Relaxed structures: I4/mcm Ta5Ge3(211) on R-3m Th3N4(0001)

1 cell of Ta5Ge3(211) on 6 of Th3N4(0001), with [1-1-1] along [1-210]; the film is strained by +4.6% and −3.4% in the plane and +0.2% along its normal. The learned potential PET-MAD placed the film on the substrate, for up to three pairs of terminations. DFT then relaxed up to 6 Å on each side of the interface, with the rest of the substrate held and the rest of the film rigid, and the same atoms of each slab alone.

The interface (24 Ge, 48 N, 40 Ta and 36 Th atoms), relaxed in r2SCAN+rVV10:
148
Lattice="-7.744 0 0 1.936 -10.0598 0 0 0 44.8" pbc="T T F"
N -3.889 -8.957 7
N -0.017 -8.957 7
N -5.825 -5.604 7
N -1.953 -5.604 7
N -3.889 -2.251 7
N -0.017 -2.251 7
Th -5.825 -7.841 7.571
Th -1.953 -7.841 7.571
Th -3.889 -4.488 7.571
Th -0.017 -4.488 7.571
Th -5.825 -1.135 7.571
Th -1.953 -1.135 7.571
N -3.867 -6.708 9.394
N 0.005 -6.708 9.394
N -5.803 -3.355 9.394
N -1.931 -3.355 9.394
N -7.739 -0.002 9.394
N -3.867 -0.002 9.394
Th -3.887 -8.954 10.603
Th -0.015 -8.954 10.603
Th -5.822 -5.601 10.603
Th -1.95 -5.601 10.603
Th -3.886 -2.248 10.603
Th -0.015 -2.248 10.603
N -5.808 -7.824 11.787
N -1.936 -7.824 11.787
N -3.872 -4.471 11.787
N 0 -4.471 11.787
N -5.808 -1.118 11.787
N -1.936 -1.118 11.787
Th -3.872 -6.706 13.631
Th 0 -6.706 13.631
Th -5.808 -3.353 13.631
Th -1.936 -3.353 13.631
Th -3.872 0 13.631
Th 0 0 13.631
N -3.872 -8.942 14.207
N 0 -8.942 14.207
N -5.808 -5.589 14.207
N -1.936 -5.589 14.207
N -3.872 -2.235 14.207
N 0 -2.235 14.207
N -3.872 -6.706 16.082
N 0 -6.706 16.082
N -5.808 -3.353 16.082
N -1.936 -3.353 16.082
N -3.872 0 16.082
N 0 0 16.082
Th -3.872 -8.942 16.658
Th 0 -8.942 16.658
Th -5.808 -5.589 16.658
Th -1.936 -5.589 16.658
Th -3.872 -2.235 16.658
Th 0 -2.235 16.658
N -5.808 -7.824 18.502
N -1.936 -7.824 18.502
N -3.872 -4.471 18.502
N 0 -4.471 18.502
N -5.808 -1.118 18.502
N -1.936 -1.118 18.502
Th 0.024 -6.612 19.528
Th -5.843 -3.353 19.572
Th -3.916 -0.052 19.589
Th 0 -0.036 19.721
Th -3.932 -6.585 19.884
Th -2.069 -3.375 19.909
N -1.729 -5.649 20.716
N -6.005 -5.437 20.714
N -4.052 -2.063 20.829
N 0.286 -2.212 21.044
N -3.863 -9.347 21.066
N 0.203 -9.241 21.284
N -3.894 -6.72 22.348
Th -1.774 -7.847 22.443
Th -0.025 -4.51 22.463
N -2.055 -3.371 22.54
Th -5.649 -1.261 22.524
Th -5.604 -8.08 22.934
Th -1.898 -1.126 22.942
N 0.232 -6.783 23.206
Th -3.803 -4.641 23.423
N -1.855 -9.813 23.526
N -6.019 -3.825 23.738
N -7.47 -0.35 23.7
Ge -2.575 -6.848 25.191
Ta 0.056 -6.605 25.171
Ge -4.583 -1.87 25.222
Ta -1.806 -9.462 25.534
Ta -7.229 -0.826 25.584
Ta -6.423 -4.024 25.672
Ta -2.093 -1.718 26.409
Ta -4.77 -6.319 26.532
Ta 0.85 -8.697 26.73
Ta -1.517 -4.78 26.679
Ge -3.937 -3.762 26.673
Ge -4.093 -9.1 27.199
Ta -1.864 -7.496 27.704
Ge 0.046 -2.876 27.739
Ge 0.623 -6.272 27.802
Ta -5.199 -1.675 27.89
Ge -2.93 -0.071 28.296
Ge -3.219 -5.407 28.6
Ta -0.257 -0.32 28.569
Ta -5.586 -4.324 28.94
Ta -2.421 -2.839 28.987
Ta -4.924 -7.486 29.171
Ta -0.685 -5.048 29.69
Ta -3.168 -9.725 29.877
Ta 0.018 -8.184 29.92
Ge -2.43 -7.119 30.291
Ta -7.275 -2.1 30.271
Ge -4.554 -2.39 30.574
Ta -2.261 -0.855 31.048
Ge -5.579 -9.65 31.124
Ge -6.229 -6.306 31.148
Ta -3.738 -5.04 31.22
Ge -1.445 -3.504 31.697
Ge -1.644 -8.823 31.989
Ta -6.475 -3.78 31.992
Ta -4.075 -7.762 32.378
Ta -0.895 -6.248 32.39
Ta -5.327 -0.841 32.588
Ta 0.867 -8.465 33.061
Ta -3.609 -3.067 33.265
Ta -0.385 -1.559 33.288
Ge -2.793 -0.485 33.636
Ta -5.72 -5.551 33.689
Ge -3.025 -5.808 34.02
Ta -0.734 -4.303 34.472
Ge -6.015 -3.05 34.55
Ge -4.723 -9.763 34.555
Ta -2.174 -8.422 34.607
Ge 0.09 -6.892 35.065
Ge -2.063 -2.28 35.32
Ta -4.934 -7.303 35.414
Ta -4.475 -1.075 35.617
Ta 0.554 -9.703 35.795
Ta -3.819 -4.237 36.053
Ta 0.31 -1.847 36.45
Ta -6.628 -4.941 36.641
Ta -2.045 -6.46 36.682
Ta -4.278 -9.192 37.118
Ge -1.553 -9.04 37.417
Ge -1.309 -3.936 37.383
Ta 0.928 -7.642 37.552
Ta -2.796 -1.573 37.652
Ge -5.22 -2.604 37.825
Ge -4.501 -6.326 37.872

The strained slab of I4/mcm Ta5Ge3(211) alone (24 Ge and 40 Ta atoms), relaxed in r2SCAN+rVV10:
64
Lattice="-7.744 0 0 1.936 -10.0598 0 0 0 25.92" pbc="T T F"
Ge -2.35 -6.855 6.55
Ge -4.639 -1.831 6.517
Ta 0.28 -6.599 6.765
Ta -1.863 -9.45 7.285
Ta -7.003 -1.018 7.371
Ta -6.349 -4.08 7.52
Ta -4.611 -6.367 7.936
Ta -2.075 -1.682 7.889
Ge -3.783 -3.762 7.955
Ta 0.832 -8.765 8.245
Ta -1.389 -4.858 8.169
Ge -4.055 -9.044 8.723
Ta -1.711 -7.52 9.229
Ge 0.774 -6.297 9.319
Ge 0.037 -2.862 9.327
Ta -5.143 -1.69 9.343
Ge -2.876 -0.12 9.855
Ge -3.158 -5.416 10.059
Ta -0.182 -0.309 10.074
Ta -5.502 -4.315 10.423
Ta -2.395 -2.877 10.492
Ta -4.85 -7.473 10.705
Ta -0.635 -5.073 11.194
Ta -3.111 -9.724 11.404
Ta 0.084 -8.195 11.45
Ge -2.369 -7.124 11.801
Ta -7.205 -2.099 11.796
Ge -4.493 -2.398 12.092
Ge -5.518 -9.658 12.642
Ta -2.199 -0.862 12.566
Ge -6.167 -6.314 12.666
Ta -3.677 -5.047 12.738
Ge -1.384 -3.511 13.215
Ge -1.582 -8.831 13.507
Ta -6.413 -3.787 13.51
Ta -4.014 -7.769 13.896
Ta -0.833 -6.256 13.908
Ta -5.266 -0.849 14.106
Ta 0.928 -8.473 14.579
Ta -3.548 -3.075 14.783
Ta -0.323 -1.567 14.806
Ta -5.659 -5.558 15.207
Ge -2.731 -0.493 15.154
Ge -2.963 -5.816 15.538
Ta -0.672 -4.311 15.99
Ge -4.661 -9.77 16.073
Ta -2.113 -8.429 16.125
Ge -5.954 -3.057 16.068
Ge 0.152 -6.899 16.582
Ge -2.002 -2.287 16.838
Ta -4.872 -7.311 16.932
Ta -4.414 -1.082 17.135
Ta 0.616 -9.71 17.313
Ta -3.757 -4.245 17.571
Ta -7.372 -1.855 17.968
Ta -1.984 -6.467 18.2
Ta -6.566 -4.949 18.158
Ta -4.216 -9.199 18.636
Ge -1.492 -9.048 18.935
Ge -1.248 -3.944 18.901
Ta 0.989 -7.649 19.07
Ta -2.734 -1.58 19.17
Ge -5.159 -2.611 19.343
Ge -4.44 -6.334 19.39

The interface (24 Ge, 48 N, 40 Ta and 36 Th atoms), relaxed in r2SCAN+rVV10:
148
Lattice="-7.744 0 0 1.936 -10.0598 0 0 0 44.8" pbc="T T F"
N -3.889 -8.957 6.979
N -0.017 -8.957 6.979
N -5.825 -5.604 6.979
N -1.953 -5.604 6.979
N -3.889 -2.251 6.979
N -0.017 -2.251 6.979
Th -5.825 -7.841 7.55
Th -1.953 -7.841 7.55
Th -3.889 -4.488 7.55
Th -0.017 -4.488 7.55
Th -5.825 -1.135 7.55
Th -1.953 -1.135 7.55
N -3.867 -6.708 9.373
N 0.005 -6.708 9.373
N -5.803 -3.355 9.373
N -1.931 -3.355 9.373
N -7.739 -0.002 9.373
N -3.867 -0.002 9.373
Th -3.887 -8.954 10.582
Th -0.015 -8.954 10.582
Th -5.822 -5.601 10.582
Th -1.95 -5.601 10.582
Th -3.886 -2.248 10.582
Th -0.015 -2.248 10.582
N -5.808 -7.824 11.766
N -1.936 -7.824 11.766
N -3.872 -4.471 11.766
N 0 -4.471 11.766
N -5.808 -1.118 11.766
N -1.936 -1.118 11.766
Th -3.872 -6.706 13.61
Th 0 -6.706 13.61
Th -5.808 -3.353 13.61
Th -1.936 -3.353 13.61
Th -3.872 0 13.61
Th 0 0 13.61
N -3.872 -8.942 14.186
N 0 -8.942 14.186
N -5.808 -5.589 14.186
N -1.936 -5.589 14.186
N -3.872 -2.235 14.186
N 0 -2.235 14.186
N -3.872 -6.706 16.061
N 0 -6.706 16.061
N -5.808 -3.353 16.061
N -1.936 -3.353 16.061
N -3.872 0 16.061
N 0 0 16.061
Th -3.872 -8.942 16.637
Th 0 -8.942 16.637
Th -5.808 -5.589 16.637
Th -1.936 -5.589 16.637
Th -3.872 -2.235 16.637
Th 0 -2.235 16.637
N -5.808 -7.824 18.481
N -1.936 -7.824 18.481
N -3.872 -4.471 18.481
N 0 -4.471 18.481
N -5.808 -1.118 18.481
N -1.936 -1.118 18.481
Th -1.976 -10.04 19.574
Th -7.721 -0.036 19.564
Th -3.917 -6.688 19.704
Th 0.001 -6.732 19.664
Th -1.862 -3.338 19.686
Th -5.865 -3.309 19.848
N 0.004 -2.107 20.555
N -5.905 -5.76 20.863
N 0.164 -8.925 20.953
N -1.968 -6.048 21.006
N -3.93 -1.856 20.961
N -3.816 -9.045 21.116
N -1.845 -3.498 22.143
Th -1.957 -1.197 22.404
N -5.853 -3.277 22.509
Th -6.029 -8.113 22.667
Th -3.871 -4.396 22.745
Th -2.092 -7.64 22.773
Th -5.55 -1.018 22.768
Th 0.031 -4.52 22.9
N -4.255 -6.731 23.205
N 0.024 -0.342 23.331
N -1.517 -9.756 23.496
N 0.058 -6.886 23.806
Ge -2.093 -5.404 25.125
Ge -2.787 -2.267 25.116
Ta -4.459 -6.682 25.184
Ta -0.333 -0.847 25.248
Ta -1.125 -9.539 25.463
Ge -5.946 -4.458 25.621
Ge -3.774 -9.371 25.663
Ta 0.131 -6.786 25.807
Ta -0.602 -3.489 26.307
Ta -5.238 -1.934 26.329
Ta -3.511 -4.215 26.971
Ta -5.929 -8.799 27.081
Ta -2.666 -7.289 27.123
Ta -2.35 -1.174 27.477
Ge -5.252 -6.226 27.578
Ge -7.367 -1.526 27.874
Ta -3.057 -10.035 28.259
Ge -0.583 -8.742 28.276
Ge -1.155 -5.455 28.307
Ta -6.496 -4.158 28.435
Ge -4.213 -2.63 28.935
Ge -4.386 -7.945 29.206
Ta -1.526 -2.91 29.195
Ta 0.924 -6.902 29.628
Ta -3.592 -5.374 29.639
Ta 1.592 -10.009 29.833
Ta -1.893 -7.604 30.298
Ta -6.323 -2.199 30.499
Ta -3.142 -0.683 30.505
Ge -3.637 -9.685 30.895
Ta -0.744 -4.668 30.894
Ge -5.775 -4.944 31.191
Ta -3.481 -3.409 31.665
Ge -0.991 -2.144 31.741
Ge 0.295 -8.86 31.765
Ta -4.959 -7.594 31.837
Ge -2.665 -6.058 32.314
Ta 0.049 -6.334 32.609
Ge -4.8 -1.317 32.606
Ta -2.114 -8.79 33.023
Ta -7.251 -0.264 32.965
Ta -6.508 -3.386 33.203
Ta -2.316 -0.953 33.695
Ta -4.735 -5.604 33.945
Ta -1.621 -4.115 33.932
Ta 0.783 -8.118 34.319
Ge -3.975 -3.073 34.344
Ge -4.276 -8.378 34.58
Ta -2.039 -6.719 35.112
Ge 0.54 -5.563 35.051
Ge -0.162 -2.165 35.058
Ta -5.405 -0.918 35.17
Ge -1.183 -9.427 35.7
Ta 1.611 -9.786 36.132
Ta -5.805 -3.608 36.202
Ta -2.531 -2.114 36.425
Ta -5.104 -6.766 36.502
Ge -3.46 -4.671 36.617
Ta -0.894 -4.433 36.881
Ta -0.141 -7.346 37.001
Ta -3.508 -9.101 37.178
Ta -7.393 -1.799 37.59
Ge -4.784 -1.584 37.828
Ge -2.561 -6.641 37.881

The strained slab of I4/mcm Ta5Ge3(211) alone (24 Ge and 40 Ta atoms), relaxed in r2SCAN+rVV10:
64
Lattice="-7.744 0 0 1.936 -10.0598 0 0 0 25.92" pbc="T T F"
Ge -1.902 -6.17 6.488
Ge -2.724 -2.238 6.542
Ta -4.359 -6.986 6.742
Ta -0.445 -0.878 6.841
Ge -3.749 -9.579 6.979
Ge -5.833 -4.597 7.007
Ta -1.078 -9.081 7.281
Ta -0.517 -3.538 7.74
Ta -5.147 -2.103 7.777
Ta 0.23 -6.585 7.991
Ta -3.321 -4.335 8.329
Ta -5.875 -8.87 8.601
Ta -2.743 -7.445 8.827
Ta -2.255 -1.126 8.931
Ge -5.121 -6.23 9.059
Ge -7.29 -1.582 9.329
Ta -4.984 -0.063 9.789
Ge -0.528 -8.787 9.9
Ge -1.193 -5.454 9.879
Ta -6.454 -4.208 9.917
Ge -4.137 -2.707 10.363
Ta -1.459 -2.916 10.681
Ge -4.426 -8.025 10.765
Ta 0.942 -6.915 11.11
Ta -3.589 -5.427 11.146
Ta -0.33 -0.023 11.335
Ta -1.882 -7.646 11.811
Ta -6.311 -2.241 12.012
Ta -3.131 -0.725 12.018
Ge -3.625 -9.727 12.408
Ta -0.733 -4.711 12.406
Ge -5.763 -4.987 12.704
Ta -3.469 -3.451 13.178
Ge 0.307 -8.902 13.278
Ta -4.947 -7.636 13.35
Ge -0.98 -2.187 13.254
Ge -2.654 -6.1 13.827
Ta 0.061 -6.376 14.122
Ge -4.789 -1.36 14.119
Ta -2.102 -8.832 14.536
Ta -7.24 -0.306 14.478
Ta -6.497 -3.428 14.716
Ta -2.305 -0.995 15.208
Ta -1.609 -4.158 15.445
Ta -4.723 -5.646 15.458
Ta 0.794 -8.16 15.832
Ge -3.963 -3.115 15.857
Ge -4.264 -8.42 16.093
Ta -2.027 -6.762 16.625
Ge 0.552 -5.605 16.564
Ge -0.151 -2.207 16.571
Ta -5.394 -0.96 16.683
Ge -1.171 -9.47 17.213
Ta 1.622 -9.828 17.645
Ta -5.793 -3.651 17.715
Ta -2.519 -2.156 17.938
Ta -5.092 -6.809 18.015
Ge -3.448 -4.714 18.13
Ta -0.883 -4.475 18.394
Ta -0.129 -7.389 18.514
Ta -3.497 -9.144 18.69
Ta -7.382 -1.842 19.103
Ge -4.772 -1.627 19.341
Ge -2.549 -6.683 19.393

The interface (24 Ge, 48 N, 40 Ta and 36 Th atoms), relaxed in r2SCAN+rVV10:
148
Lattice="-7.744 0 0 1.936 -10.0598 0 0 0 44.8" pbc="T T F"
N -3.889 -8.957 6.847
N -0.017 -8.957 6.847
N -5.825 -5.604 6.847
N -1.953 -5.604 6.847
N -3.889 -2.251 6.847
N -0.017 -2.251 6.847
Th -5.825 -7.841 7.418
Th -1.953 -7.841 7.418
Th -3.889 -4.488 7.418
Th -0.017 -4.488 7.418
Th -5.825 -1.135 7.418
Th -1.953 -1.135 7.418
N -3.867 -6.708 9.241
N 0.005 -6.708 9.241
N -5.803 -3.355 9.241
N -1.931 -3.355 9.241
N -7.739 -0.002 9.241
N -3.867 -0.002 9.241
Th -3.887 -8.954 10.45
Th -0.015 -8.954 10.45
Th -5.822 -5.601 10.45
Th -1.95 -5.601 10.45
Th -3.886 -2.248 10.45
Th -0.015 -2.248 10.45
N -5.808 -7.824 11.634
N -1.936 -7.824 11.634
N -3.872 -4.471 11.634
N 0 -4.471 11.634
N -5.808 -1.118 11.634
N -1.936 -1.118 11.634
Th -3.872 -6.706 13.478
Th 0 -6.706 13.478
Th -5.808 -3.353 13.478
Th -1.936 -3.353 13.478
Th -3.872 0 13.478
Th 0 0 13.478
N -3.872 -8.942 14.053
N 0 -8.942 14.053
N -5.808 -5.589 14.053
N -1.936 -5.589 14.053
N -3.872 -2.235 14.053
N 0 -2.235 14.053
N -3.872 -6.706 15.929
N 0 -6.706 15.929
N -5.808 -3.353 15.929
N -1.936 -3.353 15.929
N -3.872 0 15.929
N 0 0 15.929
Th -3.872 -8.942 16.505
Th 0 -8.942 16.505
Th -5.808 -5.589 16.505
Th -1.936 -5.589 16.505
Th -3.872 -2.235 16.505
Th 0 -2.235 16.505
N -5.808 -7.824 18.348
N -1.936 -7.824 18.348
N -3.872 -4.471 18.348
N 0 -4.471 18.348
N -5.808 -1.118 18.348
N -1.936 -1.118 18.348
Th -0.022 -6.69 19.39
Th -1.984 -9.982 19.549
Th -3.85 -6.689 19.494
Th -5.803 -3.397 19.578
Th -7.713 -0.136 19.581
Th -1.877 -3.443 19.675
N -1.841 -5.706 20.643
N 0.082 -2.578 20.638
N -3.663 -8.723 20.746
N -5.911 -5.565 20.728
N -0.303 -8.701 20.869
N -4.162 -1.722 21.155
N -0.029 -0.151 21.956
Th -5.908 -7.841 22.153
Th -1.877 -7.59 22.399
Th -0.024 -4.33 22.53
N -2.078 -3.34 22.619
Th -2.126 -1.026 22.646
Th -5.768 -0.958 22.756
N -4.046 -6.856 23.163
N 0.244 -6.517 23.222
Th -3.862 -4.465 23.398
N -1.937 -9.578 23.505
N -5.989 -3.436 23.701
Ge 1.156 -9.374 24.826
Ta -4.328 -7.825 24.902
Ta 0.577 -6.457 25.19
Ge -4.077 -1.68 25.256
Ge -2.04 -6.483 25.405
Ta -1.608 -9.21 25.509
Ta -6.157 -3.574 25.705
Ta -6.491 -0.529 26.032
Ta -1.562 -1.357 26.54
Ta -1.049 -4.396 26.749
Ta -4.248 -5.89 26.805
Ge -3.475 -3.37 26.871
Ta 1.443 -8.207 27.142
Ge -3.525 -8.653 27.479
Ta -1.25 -7.097 27.908
Ge -6.617 -5.706 27.881
Ge -7.18 -2.532 27.955
Ta -4.659 -1.296 28.039
Ge -0.462 -9.766 28.448
Ta -5.522 -10.022 28.789
Ge -2.62 -5.006 28.817
Ta -5.019 -3.945 29.173
Ta -1.856 -2.45 29.191
Ta -4.369 -7.078 29.425
Ta -0.124 -4.686 29.909
Ta -2.579 -9.334 30.091
Ta 0.565 -7.817 30.136
Ge -1.858 -6.747 30.489
Ta -6.709 -1.73 30.488
Ge -3.996 -2.006 30.785
Ge -5.02 -9.266 31.335
Ta -1.702 -0.471 31.259
Ge -5.67 -5.922 31.359
Ta -3.18 -4.656 31.431
Ge -0.886 -3.12 31.908
Ge -1.085 -8.439 32.2
Ta -5.916 -3.396 32.203
Ta -3.517 -7.378 32.589
Ta -0.336 -5.864 32.601
Ta -4.737 -0.462 32.799
Ta 1.407 -8.099 33.256
Ta -2.969 -2.677 33.546
Ta 0.144 -1.198 33.562
Ta -5.165 -5.164 33.88
Ge -2.233 -0.145 33.901
Ge -2.469 -5.427 34.202
Ge -4.15 -9.382 34.72
Ta -0.249 -3.825 34.686
Ta -1.659 -8.056 34.789
Ge -5.412 -2.679 34.768
Ge 0.598 -6.499 35.205
Ta -4.39 -6.92 35.578
Ta 1.171 -9.26 35.949
Ta -3.957 -0.652 35.883
Ge -1.595 -1.786 36.058
Ta -3.273 -3.882 36.2
Ta -6.787 -1.405 36.566
Ta -6.073 -4.635 36.756
Ta -1.515 -6.055 36.85
Ta -3.703 -8.775 37.278
Ge -1.023 -8.65 37.479
Ge -0.64 -3.59 37.511
Ta -6.296 -7.237 37.723
Ge -3.974 -5.858 38.013

The strained slab of I4/mcm Ta5Ge3(211) alone (24 Ge and 40 Ta atoms), relaxed in r2SCAN+rVV10:
64
Lattice="-7.744 0 0 1.936 -10.0598 0 0 0 26.88" pbc="T T F"
Ge 1.05 -9.357 6.783
Ta -4.395 -7.959 7.037
Ge -1.979 -6.557 7.285
Ge -4.253 -1.526 7.273
Ta 0.703 -6.421 7.518
Ta -1.382 -9.136 7.937
Ta -6.543 -0.505 8.041
Ta -5.848 -3.724 8.237
Ta -1.616 -1.267 8.612
Ta -4.147 -5.95 8.826
Ge -3.298 -3.346 8.788
Ta -0.933 -4.545 8.874
Ta 1.463 -8.254 9.21
Ge -3.552 -8.7 9.567
Ta -1.252 -7.142 9.981
Ge -7.234 -2.481 10.021
Ge -6.522 -5.826 10.098
Ta -4.641 -1.318 10.111
Ge -0.459 -9.763 10.575
Ta -5.527 -10.031 10.889
Ge -2.65 -5.018 10.875
Ta -5.023 -3.916 11.203
Ta -1.907 -2.454 11.265
Ta -4.359 -7.113 11.522
Ta -0.168 -4.696 11.979
Ta -2.601 -9.363 12.193
Ta 0.564 -7.822 12.229
Ge -1.867 -6.765 12.58
Ta -6.719 -1.748 12.579
Ge -4.005 -2.024 12.876
Ta -1.711 -0.489 13.35
Ge -5.03 -9.284 13.426
Ge -5.679 -5.94 13.45
Ta -3.189 -4.674 13.522
Ge -0.896 -3.138 13.999
Ge -1.094 -8.457 14.291
Ta -5.925 -3.413 14.294
Ta -3.526 -7.396 14.68
Ta -0.345 -5.882 14.692
Ta -4.747 -0.48 14.89
Ta 1.398 -8.117 15.347
Ta -2.978 -2.695 15.637
Ta 0.134 -1.216 15.653
Ta -5.174 -5.182 15.97
Ge -2.242 -0.163 15.991
Ge -2.479 -5.445 16.293
Ge -4.16 -9.4 16.811
Ta -0.258 -3.843 16.777
Ta -1.668 -8.074 16.88
Ge -5.421 -2.697 16.858
Ge 0.589 -6.517 17.295
Ta -4.399 -6.938 17.669
Ta 1.162 -9.278 18.04
Ta -3.967 -0.67 17.974
Ge -1.604 -1.804 18.149
Ta -3.283 -3.9 18.291
Ta -6.796 -1.423 18.657
Ta -6.083 -4.653 18.847
Ta -1.525 -6.073 18.941
Ta -3.713 -8.793 19.369
Ge -1.033 -8.668 19.57
Ge -0.649 -3.608 19.602
Ta -6.306 -7.255 19.814
Ge -3.984 -5.876 20.104
